Relaxed structures from a DFT study of Rh5Si3 (Pbam)

They can include metastable forms and reference structures, such as a clean host or a free molecule. Learned potentials proposed many of the starting structures, and made any amorphous part.

A crystal (Rh5Si3), relaxed in rev-vdW-DF2:
{"group": "Pbam", "cell": {"a": 5.359, "b": 10.258, "c": 3.89}, "sites": [["Rh", "2b", 0, 0, 0.5], ["Rh", "4g", 0.1667, 0.6075, 0], ["Rh", "4h", 0.1603, 0.287, 0.5], ["Si", "2d", 0, 0.5, 0.5], ["Si", "4g", 0.0964, 0.8457, 0]]}
